Relaxed structures: Sr2Os4GeP3

Hydrostatic pressure was applied to Sr2Os4GeP3. The atoms and the lattice relaxed at each pressure.

Sr2Os4GeP3 (Amm2), at 3 GPa, relaxed in r2SCAN (VASP):
{"group": "Amm2", "cell": {"a": 5.832, "b": 5.832, "c": 10.482}, "sites": [["Ge", "2a", 0, 0, 0.6315], ["Os", "8f", 0.2524, 0.2474, 0.2567], ["P", "2a", 0, 0, 0.3598], ["P", "2b", 0.5, 0, 0.1526], ["P", "2b", 0.5, 0, 0.8582], ["Sr", "2a", 0, 0, 0.0027], ["Sr", "2b", 0.5, 0, 0.5031]]}

Sr2Os4GeP3 (Amm2), at 3 GPa, relaxed in PBEsol (VASP):
{"group": "Amm2", "cell": {"a": 5.81, "b": 5.81, "c": 10.228}, "sites": [["Ge", "2a", 0, 0, 0.3733], ["Os", "8f", 0.2525, 0.2478, 0.7433], ["P", "2a", 0, 0, 0.6365], ["P", "2b", 0.5, 0, 0.1368], ["P", "2b", 0.5, 0, 0.852], ["Sr", "2a", 0, 0, 0.9969], ["Sr", "2b", 0.5, 0, 0.4966]]}

Sr2Os4GeP3 (Amm2), at 6 GPa, relaxed in r2SCAN (VASP):
{"group": "Amm2", "cell": {"a": 5.812, "b": 5.813, "c": 10.25}, "sites": [["Ge", "2a", 0, 0, 0.6286], ["Os", "8f", 0.2525, 0.2476, 0.2567], ["P", "2a", 0, 0, 0.3623], ["P", "2b", 0.5, 0, 0.1497], ["P", "2b", 0.5, 0, 0.8611], ["Sr", "2a", 0, 0, 0.003], ["Sr", "2b", 0.5, 0, 0.5034]]}

Sr2Os4GeP3 (Amm2), at 6 GPa, relaxed in PBEsol (VASP):
{"group": "Amm2", "cell": {"a": 5.788, "b": 5.788, "c": 10.047}, "sites": [["Ge", "2a", 0, 0, 0.3755], ["Os", "8f", 0.2528, 0.248, 0.7433], ["P", "2a", 0, 0, 0.6348], ["P", "2b", 0.5, 0, 0.1339], ["P", "2b", 0.5, 0, 0.8548], ["Sr", "2a", 0, 0, 0.9967], ["Sr", "2b", 0.5, 0, 0.4964]]}

Sr2Os4GeP3 (Amm2), at 9 GPa, relaxed in r2SCAN (VASP):
{"group": "Amm2", "cell": {"a": 5.793, "b": 5.793, "c": 10.071}, "sites": [["Ge", "2a", 0, 0, 0.3737], ["Os", "8f", 0.2527, 0.2477, 0.7433], ["P", "2a", 0, 0, 0.6359], ["P", "2b", 0.5, 0, 0.1363], ["P", "2b", 0.5, 0, 0.8528], ["Sr", "2a", 0, 0, 0.9969], ["Sr", "2b", 0.5, 0, 0.4963]]}

Sr2Os4GeP3 (Amm2), at 9 GPa, relaxed in PBEsol (VASP):
{"group": "Amm2", "cell": {"a": 5.766, "b": 5.766, "c": 9.907}, "sites": [["Ge", "2a", 0, 0, 0.6229], ["Os", "8f", 0.253, 0.2481, 0.2567], ["P", "2a", 0, 0, 0.3664], ["P", "2b", 0.5, 0, 0.1428], ["P", "2b", 0.5, 0, 0.8687], ["Sr", "2a", 0, 0, 0.0035], ["Sr", "2b", 0.5, 0, 0.5038]]}

Sr2Os4GeP3 (Amm2), at 12 GPa, relaxed in r2SCAN (VASP):
{"group": "Amm2", "cell": {"a": 5.773, "b": 5.773, "c": 9.931}, "sites": [["Ge", "2a", 0, 0, 0.6247], ["Os", "8f", 0.253, 0.2478, 0.2567], ["P", "2a", 0, 0, 0.3654], ["P", "2b", 0.5, 0, 0.1449], ["P", "2b", 0.5, 0, 0.8661], ["Sr", "2a", 0, 0, 0.0033], ["Sr", "2b", 0.5, 0, 0.5038]]}

Sr2Os4GeP3 (Amm2), at 12 GPa, relaxed in PBEsol (VASP):
{"group": "Amm2", "cell": {"a": 5.745, "b": 5.744, "c": 9.796}, "sites": [["Ge", "2a", 0, 0, 0.6217], ["Os", "8f", 0.2533, 0.2483, 0.2567], ["P", "2a", 0, 0, 0.3672], ["P", "2b", 0.5, 0, 0.1406], ["P", "2b", 0.5, 0, 0.8709], ["Sr", "2a", 0, 0, 0.0036], ["Sr", "2b", 0.5, 0, 0.5039]]}
